Relaxed structures: Fm-3m Yb(111) on Fm-3m Rb2Se(111)

7 cells of Yb(111) on 3 of Rb2Se(111), with [12-3] along [1-21]; the film is strained by −2.2% and −2.2% in the plane and +0.6% along its normal. The learned potential PET-MAD placed the film on the substrate, for up to three pairs of terminations. DFT then relaxed up to 6 Å on each side of the interface, with the rest of the substrate held and the rest of the film rigid, and the same atoms of each slab alone.

The interface (Rb24Se12Yb28), relaxed in r2SCAN+rVV10:
64
Lattice="0 9.789 0 -8.4775 -4.8945 0 0 0 43.2" pbc="T T F"
Rb -2.828 -1.625 6.855
Rb -5.654 3.27 6.855
Rb -0.003 3.27 6.855
Se -5.654 0.01 8.027
Se -0.003 0.01 8.027
Se -2.828 4.905 8.027
Rb -5.651 -3.257 9.234
Rb -2.825 1.638 9.234
Rb 0.001 6.532 9.234
Rb -5.652 0 11.53
Rb 0 0 11.53
Rb -2.826 4.894 11.53
Se -5.652 -3.263 12.683
Se -2.826 1.631 12.683
Se 0 6.526 12.683
Rb -2.826 -1.631 13.837
Rb -5.652 3.263 13.837
Rb 0 3.263 13.837
Rb -5.652 -3.263 16.144
Rb -2.826 1.631 16.144
Rb 0 6.526 16.144
Se -2.826 -1.631 17.298
Se -5.652 3.263 17.298
Se 0 3.263 17.298
Rb -5.652 0 18.451
Rb 0 0 18.451
Rb -2.826 4.894 18.451
Rb -2.826 8.154 20.8
Rb -8.476 -1.634 20.865
Rb -5.651 3.259 20.866
Se -5.492 -0.02 22.085
Se -2.889 5.036 22.075
Se -0.095 9.658 22.073
Rb -5.839 -3.297 22.674
Rb -8.357 1.483 22.683
Rb -2.756 1.804 22.678
Yb -4.685 -0.242 25.102
Yb -3.101 5.842 25.091
Yb -0.684 9.072 25.101
Yb -5.661 3.252 26.042
Yb -6.805 -2.991 26.248
Yb -2.018 2.501 26.25
Yb -8.137 0.492 26.257
Yb -2.816 8.139 28.195
Yb -6.443 -0.904 28.934
Yb -0.364 1.114 28.926
Yb -4.108 1.759 28.892
Yb -7.699 2.647 28.901
Yb -1.649 4.634 28.942
Yb -5.13 5.327 28.888
Yb -4.825 -2.37 31.808
Yb -8.459 -1.671 31.808
Yb -2.403 0.427 31.808
Yb -6.036 1.126 31.808
Yb -3.614 3.923 31.808
Yb -7.247 4.622 31.808
Yb -1.192 6.72 31.808
Yb -6.846 -3.064 34.984
Yb -4.424 -0.267 34.984
Yb -8.057 0.432 34.984
Yb -2.002 2.53 34.984
Yb -5.635 3.229 34.984
Yb -3.213 6.026 34.984
Yb -0.791 8.823 34.984

The strained slab of Fm-3m Yb(111) alone (Yb28), relaxed in r2SCAN+rVV10:
28
Lattice="0 9.789 0 -8.4775 -4.8945 0 0 0 23.04" pbc="T T F"
Yb -6.883 -3.02 7.244
Yb -4.461 -0.223 7.244
Yb -8.095 0.476 7.244
Yb -2.039 2.574 7.244
Yb -5.672 3.273 7.244
Yb -3.25 6.07 7.244
Yb -0.828 8.867 7.244
Yb -2.832 -1.631 10.161
Yb -6.466 -0.932 10.161
Yb -0.41 1.166 10.161
Yb -4.043 1.865 10.161
Yb -7.677 2.564 10.161
Yb -1.621 4.662 10.161
Yb -5.255 5.361 10.161
Yb -4.836 -2.347 13.132
Yb -8.47 -1.647 13.132
Yb -2.414 0.45 13.132
Yb -6.047 1.149 13.132
Yb -3.625 3.946 13.132
Yb -7.258 4.645 13.132
Yb -1.203 6.743 13.132
Yb -6.857 -3.041 16.308
Yb -4.435 -0.244 16.308
Yb -8.068 0.455 16.308
Yb -2.013 2.553 16.308
Yb -5.646 3.252 16.308
Yb -3.224 6.049 16.308
Yb -0.802 8.846 16.308
